Relaxed structures: In0.1875Ga0.8125As0.6875Sb0.3125/AlAs0.5625Sb0.4375 on InP(001)

Each layer is strained to the substrate's lattice, and an alloy is one quasirandom cell.

A superlattice of the two layers (Al24As33Ga20In4Sb15), relaxed in r2SCAN:
96
Lattice="8.3226 0 0 0 8.3226 0 0 0 35.2234" pbc="T T T"
In 0.077 0.007 0.661
Ga 4.077 0.098 0.745
Ga 0.033 4.141 0.803
Ga 4.138 4.087 0.834
As 2.096 4.138 2.242
As 6.234 4.127 2.201
As 2.151 0.026 2.264
Sb 6.172 0.034 2.289
Ga 2.12 6.238 3.611
Ga 2.106 2.089 3.672
Ga 6.213 6.125 3.662
Ga 6.229 2.2 3.763
As 0.01 6.161 4.959
As 0.033 2.171 5.051
As 4.159 6.232 5.066
As 4.137 2.089 5.158
Ga 0.072 4.198 6.443
Ga 4.077 4.207 6.473
In 8.298 8.297 6.516
Ga 4.173 8.27 6.554
As 2.07 4.282 7.87
Sb 6.236 4.177 7.982
As 2.155 8.198 7.989
As 6.162 8.291 8.083
In 2.117 2.125 9.347
Ga 2.036 6.187 9.449
Ga 6.186 2.004 9.484
Ga 6.296 6.297 9.568
As 0.038 6.155 10.944
Sb 8.268 2.16 11.027
Sb 4.128 6.231 11.078
Sb 4.192 2.092 11.171
Ga 8.31 4.266 12.595
In 0.114 8.209 12.566
Ga 4.187 4.196 12.73
Ga 4.047 8.295 12.684
As 2.063 4.193 14.038
As 6.271 4.216 14.11
As 2.142 8.301 14.213
Sb 6.183 8.289 14.171
Ga 2.084 2.145 15.483
Ga 2.093 6.184 15.545
Ga 6.248 2.192 15.563
Ga 6.238 6.146 15.657
As 0.031 2.129 16.908
As 4.138 2.146 16.933
As 0.037 6.201 16.977
As 4.13 6.183 16.997
Al 0.092 0.031 18.242
Al 4.068 0.014 18.261
Al 0.023 4.136 18.373
Al 4.146 4.151 18.417
As 2.068 0.027 19.721
Sb 6.254 0.018 19.759
As 2.066 4.14 19.776
As 6.265 4.135 19.785
Al 2.007 6.249 21.089
Al 2.073 2.081 21.169
Al 6.349 6.142 21.23
Al 6.248 2.17 21.304
As 0.052 2.092 22.623
As 4.106 2.098 22.625
As 0.07 6.231 22.625
Sb 4.124 6.236 22.674
Al 0.099 0.007 24.007
Al 0.115 4.155 24.024
Al 4.053 0.133 24.129
Al 4.037 4.038 24.148
As 2.034 0.04 25.567
Sb 6.279 0.047 25.57
As 2.034 4.121 25.576
Sb 6.276 4.119 25.579
Al 2.066 6.232 26.91
Al 1.974 2.092 27.03
Al 6.24 6.252 27.119
Al 6.381 2.075 27.244
As 0.082 2.098 28.642
Sb 4.115 2.079 28.619
Sb 0.059 6.234 28.635
Sb 4.09 6.235 28.624
Al 0.127 0.116 30.112
Al 4.02 0.001 30.23
Al 0.029 4.054 30.168
Al 4.144 4.15 30.246
Sb 6.277 0.027 31.634
As 2.066 4.126 31.602
As 6.263 4.113 31.586
As 2.03 0.037 31.696
Al 6.357 6.108 33.048
Al 1.979 6.195 32.974
Al 2.085 2.136 33.089
Al 6.226 2.194 33.165
As 4.127 2.127 34.536
As 0.022 2.22 34.464
As 0.033 6.094 34.478
Sb 4.141 6.219 34.509
